Relaxed point defects in Ta4GaC2 (Cmcm)

Each is one defect in a periodic cell, named by the atoms that it adds and removes. Nearby atoms may have rearranged, and its site needn't be the most stable one. Unless it was free, the lattice is the bulk crystal's, which may come from another functional.

One interstitial C atom (C21Ga10Ta40), relaxed in r2SCAN with the lattice free:
71
Lattice="8.1832 -5.2694 -0.0721 8.1832 5.2694 0.072 0 0.152 11.1907" pbc="T T T"
Ta 8.185 -5.17 0.014
Ta 6.549 0.099 0.086
Ta 3.276 0.14 0.196
C 4.914 -1.372 0.685
C 8.191 -1.36 0.658
C 11.459 -1.332 0.683
C 6.543 3.909 0.73
C 9.821 3.897 0.757
Ta 6.549 -2.722 1.155
Ta 9.826 -2.687 1.205
Ta 8.186 2.547 1.227
Ta 11.459 2.536 1.262
Ta 4.909 2.582 1.277
Ga 8.203 -4.099 2.729
Ta 1.645 -0.821 2.794
Ta 4.906 -0.821 2.794
Ta 8.172 -0.818 2.778
Ta 11.459 -0.804 2.797
Ta 14.746 -0.818 2.778
Ga 6.532 1.17 2.801
Ga 9.804 1.162 2.802
Ga 13.114 1.162 2.802
Ga 3.276 1.194 2.869
Ta 6.578 -2.743 4.312
Ta 9.827 -2.731 4.363
Ta 4.908 2.538 4.435
Ta 8.157 2.526 4.384
Ta 11.459 2.502 4.386
C 4.917 -1.423 4.864
C 8.181 -1.393 4.885
C 11.459 -1.397 4.904
C 9.818 3.846 4.936
C 6.553 3.876 4.957
Ta 3.276 0.072 5.499
Ta 6.535 0.046 5.591
Ta 9.811 0.027 5.573
Ta 13.107 0.027 5.573
Ta 8.2 5.316 5.663
C 6.627 -3.83 6.216
C 9.846 -3.813 6.286
C 8.108 1.44 6.288
C 11.459 1.45 6.27
C 4.889 1.456 6.359
Ta 4.998 -2.55 6.676
Ta 9.736 2.72 6.748
Ta 8.228 -2.44 6.774
Ta 11.459 -2.439 6.81
Ta 6.506 2.829 6.846
Ga 3.276 -1.195 7.827
Ga 6.549 -1.007 8.246
Ga 9.825 -0.943 8.326
Ga 13.093 -0.943 8.326
Ga 8.186 4.262 8.318
Ta 11.459 1.06 8.433
Ta 8.15 1.031 8.47
Ta 14.768 1.031 8.469
Ta 1.732 0.904 8.569
Ta 4.819 0.904 8.569
C 3.276 -0.448 9.52
Ta 8.19 -2.255 9.948
Ta 4.847 -2.129 9.913
Ta 11.459 -2.221 9.985
Ta 6.544 3.015 10.02
Ta 9.888 3.141 9.985
C 6.545 -3.585 10.444
C 9.81 -3.577 10.501
C 8.19 1.685 10.516
C 11.459 1.716 10.51
C 4.924 1.693 10.573
Ta 9.816 0.263 11.167
Ta 13.102 0.263 11.167
